Relaxed structures from a DFT study of SiCl adsorbed on Si-terminated CoSi2(111) precovered with 10.8 O per nm²

They can include metastable forms and reference structures, such as a clean host or a free molecule. Learned potentials proposed many of the starting structures, and made any amorphous part.

A slab (ClCo36O12Si73), relaxed in rev-vdW-DF2 with the first 54 atoms held:
122
Lattice="11.3475 0 0 -5.6737 9.8272 0 0 0 27.5" pbc="T T F"
Si 0 2.184 6
Si 3.783 2.184 6
Si 7.565 2.184 6
Si -1.891 5.46 6
Si 1.891 5.46 6
Si 5.674 5.46 6
Si -3.782 8.735 6
Si 0 8.735 6
Si 3.783 8.735 6
Co 1.891 1.092 6.772
Co 5.674 1.092 6.772
Co 9.456 1.092 6.772
Co 0 4.368 6.772
Co 3.783 4.368 6.772
Co 7.565 4.368 6.772
Co -1.891 7.643 6.772
Co 1.891 7.643 6.772
Co 5.674 7.643 6.772
Si 0 0 7.544
Si 3.783 0 7.544
Si 7.565 0 7.544
Si -1.891 3.276 7.544
Si 1.891 3.276 7.544
Si 5.674 3.276 7.544
Si -3.783 6.552 7.544
Si 0 6.552 7.544
Si 3.783 6.552 7.544
Si 1.891 1.092 9.088
Si 5.674 1.092 9.088
Si 9.456 1.092 9.088
Si 0 4.368 9.088
Si 3.783 4.368 9.088
Si 7.565 4.368 9.088
Si -1.891 7.643 9.088
Si 1.891 7.643 9.088
Si 5.674 7.643 9.088
Co 0 0 9.861
Co 3.783 0 9.861
Co 7.565 0 9.861
Co -1.891 3.276 9.861
Co 1.891 3.276 9.861
Co 5.674 3.276 9.861
Co -3.783 6.552 9.861
Co 0 6.552 9.861
Co 3.783 6.552 9.861
Si 0 2.184 10.633
Si 3.783 2.184 10.633
Si 7.565 2.184 10.633
Si -1.891 5.46 10.633
Si 1.891 5.46 10.633
Si 5.674 5.46 10.633
Si -3.782 8.735 10.633
Si 0 8.735 10.633
Si 3.783 8.735 10.633
Si 0.023 0.021 12.18
Si 7.595 0.021 12.163
Si 5.726 3.237 12.184
Si -1.819 3.277 12.155
Si 1.988 3.292 12.167
Si -0.037 6.55 12.163
Si 7.528 6.504 12.195
Si 3.777 6.588 12.166
Si -1.913 9.806 12.183
Co 0.124 2.218 12.94
Co 1.899 5.508 12.927
Co 0.022 8.742 12.91
Co 3.79 8.768 12.922
Co 3.854 2.152 12.973
Co 7.71 2.19 12.979
Co 5.57 5.418 12.968
Co -3.818 8.689 12.98
Co -1.948 5.418 13.109
Si 0.029 4.375 13.572
Si -1.888 7.666 13.662
Si 1.941 1.054 13.781
Si 5.762 1.081 13.752
Si 9.657 1.125 13.833
Si 3.683 4.327 13.814
Si 7.392 4.399 13.802
Si 5.645 7.573 13.806
Si 1.901 7.675 13.754
Si 3.799 8.755 15.109
Si 3.873 2.081 15.243
Si 7.461 2.398 15.171
Si 1.668 5.562 15.182
Si 0.037 8.718 15.179
Si 0.219 2.422 15.252
Si 5.319 5.478 15.339
Si -3.884 8.639 15.304
Si -2.529 5.617 15.358
Co -0.534 4.747 15.757
Co -1.764 7.631 15.959
Co 10.658 0.516 16.07
Co 5.913 0.977 16.058
Co 3.409 4.195 16.145
Co 1.968 7.977 16.073
Co 1.933 1.084 16.175
Co 7.142 4.46 16.186
Co 5.393 7.66 16.177
Si -1.861 9.781 16.738
Si 8.64 1.119 16.772
O 1.811 9.809 17.081
Si -1.043 3.315 17.338
O 3.579 7.273 17.314
Si 2.627 5.963 17.351
Si -0.374 6.238 17.436
O 6.399 3.062 17.453
O 5.468 9.098 17.541
Si 4.872 2.614 17.577
O 7.344 5.729 17.652
O 4.756 0.899 17.845
Si -2.921 6.922 17.84
O 9.078 2.33 17.859
Si -4.378 9.543 18.039
O 1.157 6.352 18.104
Si 1.482 2.224 18.238
O 0.121 3.148 18.479
Si 3.201 3.777 18.571
O -1.516 6.39 18.641
O -3.565 8.234 18.633
O 1.295 0.882 19.218
Cl 3.604 4.955 20.236

A slab (ClCo36O12Si73), relaxed in rev-vdW-DF2 with the first 54 atoms held:
122
Lattice="11.3475 0 0 -5.6737 9.8272 0 0 0 27.5" pbc="T T F"
Si 0 2.184 6
Si 3.783 2.184 6
Si 7.565 2.184 6
Si -1.891 5.46 6
Si 1.891 5.46 6
Si 5.674 5.46 6
Si -3.782 8.735 6
Si 0 8.735 6
Si 3.783 8.735 6
Co 1.891 1.092 6.772
Co 5.674 1.092 6.772
Co 9.456 1.092 6.772
Co 0 4.368 6.772
Co 3.783 4.368 6.772
Co 7.565 4.368 6.772
Co -1.891 7.643 6.772
Co 1.891 7.643 6.772
Co 5.674 7.643 6.772
Si 0 0 7.544
Si 3.783 0 7.544
Si 7.565 0 7.544
Si -1.891 3.276 7.544
Si 1.891 3.276 7.544
Si 5.674 3.276 7.544
Si -3.783 6.552 7.544
Si 0 6.552 7.544
Si 3.783 6.552 7.544
Si 1.891 1.092 9.088
Si 5.674 1.092 9.088
Si 9.456 1.092 9.088
Si 0 4.368 9.088
Si 3.783 4.368 9.088
Si 7.565 4.368 9.088
Si -1.891 7.643 9.088
Si 1.891 7.643 9.088
Si 5.674 7.643 9.088
Co 0 0 9.861
Co 3.783 0 9.861
Co 7.565 0 9.861
Co -1.891 3.276 9.861
Co 1.891 3.276 9.861
Co 5.674 3.276 9.861
Co -3.783 6.552 9.861
Co 0 6.552 9.861
Co 3.783 6.552 9.861
Si 0 2.184 10.633
Si 3.783 2.184 10.633
Si 7.565 2.184 10.633
Si -1.891 5.46 10.633
Si 1.891 5.46 10.633
Si 5.674 5.46 10.633
Si -3.782 8.735 10.633
Si 0 8.735 10.633
Si 3.783 8.735 10.633
Si 7.545 6.565 12.14
Si 3.767 0.017 12.155
Si 7.602 0.037 12.164
Si 11.344 0.001 12.2
Si -1.871 3.238 12.162
Si 1.923 3.286 12.181
Si 5.705 3.268 12.187
Si 0.101 6.47 12.182
Si 3.764 6.499 12.191
Co 0.027 2.224 12.943
Co -1.877 5.426 12.867
Co 0.063 8.711 12.862
Co 3.724 8.697 12.943
Co 3.79 2.172 12.956
Co 7.631 2.178 13.015
Co 5.709 5.474 12.984
Co -3.8 8.722 13.095
Co 1.962 5.381 13.23
Si -1.835 7.623 13.407
Si 5.692 1.072 13.645
Si 1.886 1.135 13.728
Si 7.604 4.374 13.683
Si 9.544 1.078 13.843
Si 3.909 4.303 13.846
Si -0.07 4.363 13.777
Si 1.823 7.615 13.8
Si 5.568 7.625 13.775
Si -2.103 5.746 15.09
Si -0.149 8.78 15.119
Si 7.303 2.402 15.233
Si 3.566 8.639 15.182
Si 3.739 2.169 15.285
Si 0.115 2.375 15.287
Si 5.844 5.561 15.251
Si 1.393 5.648 15.43
Si -4.31 8.77 15.358
Co -2.228 7.94 15.554
Co 5.697 1.072 15.899
Co 10.307 0.585 16.059
Co 1.788 1.069 16.096
Co -0.559 4.484 16.11
Co 1.53 7.823 16.149
Co 7.765 4.452 16.157
Co 5.248 7.605 16.228
Co 5.218 3.619 16.273
Si 3.692 0.029 16.595
Si 9.411 2.84 16.799
O 2.32 4.997 16.842
Si -0.544 6.776 16.837
Si 8.134 0.603 16.974
Si 4.034 5.242 17.036
O 7.464 5.83 17.436
O 4.276 6.688 17.64
Si -3.034 7.208 17.583
O 1.842 9.079 17.592
O 5.089 9.187 17.561
O 4.73 0.589 17.845
Si 0.874 4.288 17.788
Si -4.734 9.647 17.943
O 8.726 1.852 17.98
Si 4.663 2.259 18.028
Si 1.809 2.164 18.115
O 5.981 3.134 18.151
O -1.495 6.931 18.221
O -3.831 8.363 18.476
O 3.282 2.547 18.842
O 1.006 1.05 19.067
Cl 1.014 5.382 19.541

A slab (ClCo36O12Si73), relaxed in rev-vdW-DF2 with the first 54 atoms held:
122
Lattice="11.3475 0 0 -5.6737 9.8272 0 0 0 27.5" pbc="T T F"
Si 0 2.184 6
Si 3.783 2.184 6
Si 7.565 2.184 6
Si -1.891 5.46 6
Si 1.891 5.46 6
Si 5.674 5.46 6
Si -3.782 8.735 6
Si 0 8.735 6
Si 3.783 8.735 6
Co 1.891 1.092 6.772
Co 5.674 1.092 6.772
Co 9.456 1.092 6.772
Co 0 4.368 6.772
Co 3.783 4.368 6.772
Co 7.565 4.368 6.772
Co -1.891 7.643 6.772
Co 1.891 7.643 6.772
Co 5.674 7.643 6.772
Si 0 0 7.544
Si 3.783 0 7.544
Si 7.565 0 7.544
Si -1.891 3.276 7.544
Si 1.891 3.276 7.544
Si 5.674 3.276 7.544
Si -3.783 6.552 7.544
Si 0 6.552 7.544
Si 3.783 6.552 7.544
Si 1.891 1.092 9.088
Si 5.674 1.092 9.088
Si 9.456 1.092 9.088
Si 0 4.368 9.088
Si 3.783 4.368 9.088
Si 7.565 4.368 9.088
Si -1.891 7.643 9.088
Si 1.891 7.643 9.088
Si 5.674 7.643 9.088
Co 0 0 9.861
Co 3.783 0 9.861
Co 7.565 0 9.861
Co -1.891 3.276 9.861
Co 1.891 3.276 9.861
Co 5.674 3.276 9.861
Co -3.783 6.552 9.861
Co 0 6.552 9.861
Co 3.783 6.552 9.861
Si 0 2.184 10.633
Si 3.783 2.184 10.633
Si 7.565 2.184 10.633
Si -1.891 5.46 10.633
Si 1.891 5.46 10.633
Si 5.674 5.46 10.633
Si -3.782 8.735 10.633
Si 0 8.735 10.633
Si 3.783 8.735 10.633
Si 5.747 3.263 12.147
Si 7.572 6.518 12.147
Si 3.813 0.027 12.182
Si 11.316 0.009 12.165
Si -1.821 3.328 12.158
Si 1.91 3.263 12.174
Si 3.74 6.505 12.167
Si -0.011 6.55 12.201
Si 1.888 9.768 12.181
Co 0.008 2.22 12.944
Co 5.688 5.434 12.856
Co -3.796 8.716 12.87
Co 3.753 8.671 12.936
Co 7.755 2.132 12.963
Co 1.846 5.41 13.013
Co 3.815 2.212 13.056
Co -1.93 5.433 13.07
Co 0.003 8.789 13.246
Si 5.765 1.203 13.587
Si -1.931 7.639 13.555
Si 5.699 7.62 13.646
Si 1.867 1.047 13.677
Si 3.79 4.413 13.697
Si 7.535 4.351 13.771
Si 1.839 7.555 13.77
Si 9.601 0.972 13.852
Si -0.031 4.348 13.906
Si 5.628 5.585 15.054
Si 7.562 2.295 15.18
Si 3.706 8.383 15.151
Si -3.704 8.663 15.166
Si 0.059 2.159 15.256
Si 3.178 2.408 15.343
Si -1.831 5.643 15.338
Si 1.896 5.254 15.4
Si 0.236 9.614 15.515
Co 5.328 2.108 15.62
Co -1.342 8.055 15.641
Co 10.493 0.241 16.041
Co 1.765 0.901 16.044
Co 5.591 7.599 15.957
Co 4.104 4.324 16.067
Co 1.705 7.459 16.108
Co 6.949 4.183 16.19
Co -0.121 4.338 16.307
O -3.124 5.861 16.542
Si 3.887 0.323 16.594
Si 8.482 0.712 16.738
O 1.49 9.457 16.662
Si 3.739 6.382 16.847
Si -0.159 6.562 16.989
Si -2.52 7.256 17.392
Si 8.38 3.179 17.527
O 5.334 8.785 17.484
O -1.525 3.799 17.599
O 0.95 3.572 17.699
Si 5.524 4.04 17.838
O 2.67 7.085 17.82
Si -4.546 9.448 17.811
O 8.292 1.623 18.133
Si 1.572 2.149 18.051
O 4.465 0.612 18.173
O -1.222 6.713 18.301
O -3.574 8.144 18.282
Si 4.422 2.164 18.701
O 0.956 0.841 18.928
O 2.896 2.544 19.025
Cl 5.668 5.379 19.446

A slab (ClCo36O12Si73), relaxed in rev-vdW-DF2 with the first 54 atoms held:
122
Lattice="11.3475 0 0 -5.6737 9.8272 0 0 0 27.5" pbc="T T F"
Si 0 2.184 6
Si 3.783 2.184 6
Si 7.565 2.184 6
Si -1.891 5.46 6
Si 1.891 5.46 6
Si 5.674 5.46 6
Si -3.782 8.735 6
Si 0 8.735 6
Si 3.783 8.735 6
Co 1.891 1.092 6.772
Co 5.674 1.092 6.772
Co 9.456 1.092 6.772
Co 0 4.368 6.772
Co 3.783 4.368 6.772
Co 7.565 4.368 6.772
Co -1.891 7.643 6.772
Co 1.891 7.643 6.772
Co 5.674 7.643 6.772
Si 0 0 7.544
Si 3.783 0 7.544
Si 7.565 0 7.544
Si -1.891 3.276 7.544
Si 1.891 3.276 7.544
Si 5.674 3.276 7.544
Si -3.783 6.552 7.544
Si 0 6.552 7.544
Si 3.783 6.552 7.544
Si 1.891 1.092 9.088
Si 5.674 1.092 9.088
Si 9.456 1.092 9.088
Si 0 4.368 9.088
Si 3.783 4.368 9.088
Si 7.565 4.368 9.088
Si -1.891 7.643 9.088
Si 1.891 7.643 9.088
Si 5.674 7.643 9.088
Co 0 0 9.861
Co 3.783 0 9.861
Co 7.565 0 9.861
Co -1.891 3.276 9.861
Co 1.891 3.276 9.861
Co 5.674 3.276 9.861
Co -3.783 6.552 9.861
Co 0 6.552 9.861
Co 3.783 6.552 9.861
Si 0 2.184 10.633
Si 3.783 2.184 10.633
Si 7.565 2.184 10.633
Si -1.891 5.46 10.633
Si 1.891 5.46 10.633
Si 5.674 5.46 10.633
Si -3.782 8.735 10.633
Si 0 8.735 10.633
Si 3.783 8.735 10.633
Si 7.572 6.508 12.147
Si 3.817 0.017 12.179
Si 11.319 0.01 12.164
Si 5.75 3.238 12.152
Si -1.824 3.321 12.158
Si 1.888 3.281 12.164
Si 3.748 6.496 12.176
Si 0.01 6.553 12.209
Si 1.88 9.778 12.191
Co 5.69 5.403 12.873
Co -3.8 8.707 12.864
Co 3.753 8.673 12.939
Co 7.745 2.127 12.963
Co 0.008 2.222 12.955
Co 3.784 2.207 12.958
Co 1.866 5.41 13.04
Co -1.915 5.438 13.062
Co 0.011 8.822 13.256
Si -1.921 7.644 13.553
Si 5.702 7.603 13.641
Si 1.882 1.052 13.664
Si 5.717 1.27 13.717
Si 3.794 4.385 13.746
Si 7.559 4.357 13.759
Si 1.837 7.562 13.801
Si 9.608 0.977 13.858
Si -0.02 4.348 13.904
Si 5.653 5.566 15.079
Si 3.744 8.356 15.148
Si -3.718 8.661 15.138
Si 3.442 2.334 15.238
Si 7.57 2.321 15.157
Si 0.12 2.16 15.26
Si -1.786 5.654 15.326
Si 1.949 5.21 15.418
Si 0.338 9.46 15.5
Co -1.329 8.046 15.65
Co 5.526 1.897 15.946
Co 10.522 0.24 16.026
Co 1.871 0.917 16.018
Co 5.625 7.591 15.954
Co 4.229 4.237 16.175
Co 7.034 4.222 16.197
Co 1.806 7.386 16.154
Co -0.086 4.335 16.3
O -3.072 5.871 16.532
Si 3.902 0.222 16.598
Si 8.511 0.697 16.73
O 1.566 9.39 16.694
Si 3.819 6.317 16.887
Si -0.116 6.566 16.99
Si -2.475 7.257 17.403
Si 8.44 3.195 17.549
O 5.388 8.791 17.465
O -1.486 3.849 17.643
O 0.959 3.571 17.668
O 4.783 1.094 17.807
Si -4.494 9.462 17.787
O 2.759 7.018 17.868
Si 1.594 2.153 18.021
Si 5.854 4.264 18.036
O 8.357 1.626 18.109
Si 4.301 2.691 18.11
O -1.179 6.711 18.307
O -3.518 8.167 18.283
O 0.978 0.854 18.898
O 2.929 2.56 18.95
Cl 5.961 5.752 19.477

A slab (Co36O12Si72), relaxed in rev-vdW-DF2 with the first 54 atoms held:
120
Lattice="11.3475 0 0 -5.6737 9.8272 0 0 0 27.5" pbc="T T F"
Si 0 2.184 6
Si 3.783 2.184 6
Si 7.565 2.184 6
Si -1.891 5.46 6
Si 1.891 5.46 6
Si 5.674 5.46 6
Si -3.782 8.735 6
Si 0 8.735 6
Si 3.783 8.735 6
Co 1.891 1.092 6.772
Co 5.674 1.092 6.772
Co 9.456 1.092 6.772
Co 0 4.368 6.772
Co 3.783 4.368 6.772
Co 7.565 4.368 6.772
Co -1.891 7.643 6.772
Co 1.891 7.643 6.772
Co 5.674 7.643 6.772
Si 0 0 7.544
Si 3.783 0 7.544
Si 7.565 0 7.544
Si -1.891 3.276 7.544
Si 1.891 3.276 7.544
Si 5.674 3.276 7.544
Si -3.783 6.552 7.544
Si 0 6.552 7.544
Si 3.783 6.552 7.544
Si 1.891 1.092 9.088
Si 5.674 1.092 9.088
Si 9.456 1.092 9.088
Si 0 4.368 9.088
Si 3.783 4.368 9.088
Si 7.565 4.368 9.088
Si -1.891 7.643 9.088
Si 1.891 7.643 9.088
Si 5.674 7.643 9.088
Co 0 0 9.861
Co 3.783 0 9.861
Co 7.565 0 9.861
Co -1.891 3.276 9.861
Co 1.891 3.276 9.861
Co 5.674 3.276 9.861
Co -3.783 6.552 9.861
Co 0 6.552 9.861
Co 3.783 6.552 9.861
Si 0 2.184 10.633
Si 3.783 2.184 10.633
Si 7.565 2.184 10.633
Si -1.891 5.46 10.633
Si 1.891 5.46 10.633
Si 5.674 5.46 10.633
Si -3.782 8.735 10.633
Si 0 8.735 10.633
Si 3.783 8.735 10.633
Si 0.01 0.021 12.175
Si 7.601 0.026 12.17
Si 5.741 3.236 12.165
Si -1.845 3.279 12.154
Si 1.987 3.286 12.166
Si -0.012 6.54 12.168
Si 7.523 6.501 12.183
Si 3.765 6.596 12.151
Si -1.89 9.818 12.178
Co 0.092 2.226 12.918
Co 0.037 8.731 12.922
Co 3.784 8.767 12.939
Co 3.871 2.196 12.957
Co 7.695 2.193 13.013
Co 5.547 5.408 12.97
Co 1.937 5.474 12.967
Co -3.81 8.682 12.951
Co -1.962 5.431 13.113
Si 0.01 4.38 13.562
Si 1.93 1.051 13.672
Si 5.764 1.067 13.748
Si -1.88 7.676 13.658
Si 7.415 4.389 13.776
Si 1.911 7.649 13.763
Si 5.654 7.62 13.757
Si 9.631 1.112 13.854
Si 3.633 4.289 14.04
Si 3.801 8.69 15.14
Si 3.823 2.013 15.18
Si 0.181 2.394 15.21
Si 7.373 2.443 15.212
Si 1.619 5.459 15.22
Si 5.493 5.579 15.22
Si 0.082 8.675 15.203
Si -3.867 8.63 15.281
Si -2.556 5.624 15.371
Co -0.585 4.737 15.748
Co 1.907 1.028 16.004
Co -1.758 7.637 15.955
Co 10.613 0.506 16.072
Co 5.853 0.968 16.054
Co 1.992 7.784 16.092
Co 5.436 7.625 16.208
Co 7.089 4.51 16.258
Co 2.881 3.687 16.537
Si -1.855 9.806 16.729
Si 8.584 1.094 16.767
O 1.755 9.774 17.045
Si -1.081 3.296 17.315
O 3.569 7.046 17.328
Si 4.666 2.737 17.446
Si 2.599 5.744 17.441
Si -0.408 6.225 17.444
O 6.119 3.368 17.59
O 7.253 5.908 17.645
O 5.501 9.154 17.575
Si -2.935 7.021 17.845
O 4.663 1.035 17.852
O 9.034 2.325 17.852
Si 1.558 2.419 17.883
Si -4.324 9.661 17.964
O 1.127 6.315 18.108
O 0.148 3.157 18.396
O -1.555 6.42 18.639
O -3.505 8.38 18.624
O 1.568 1.136 18.981
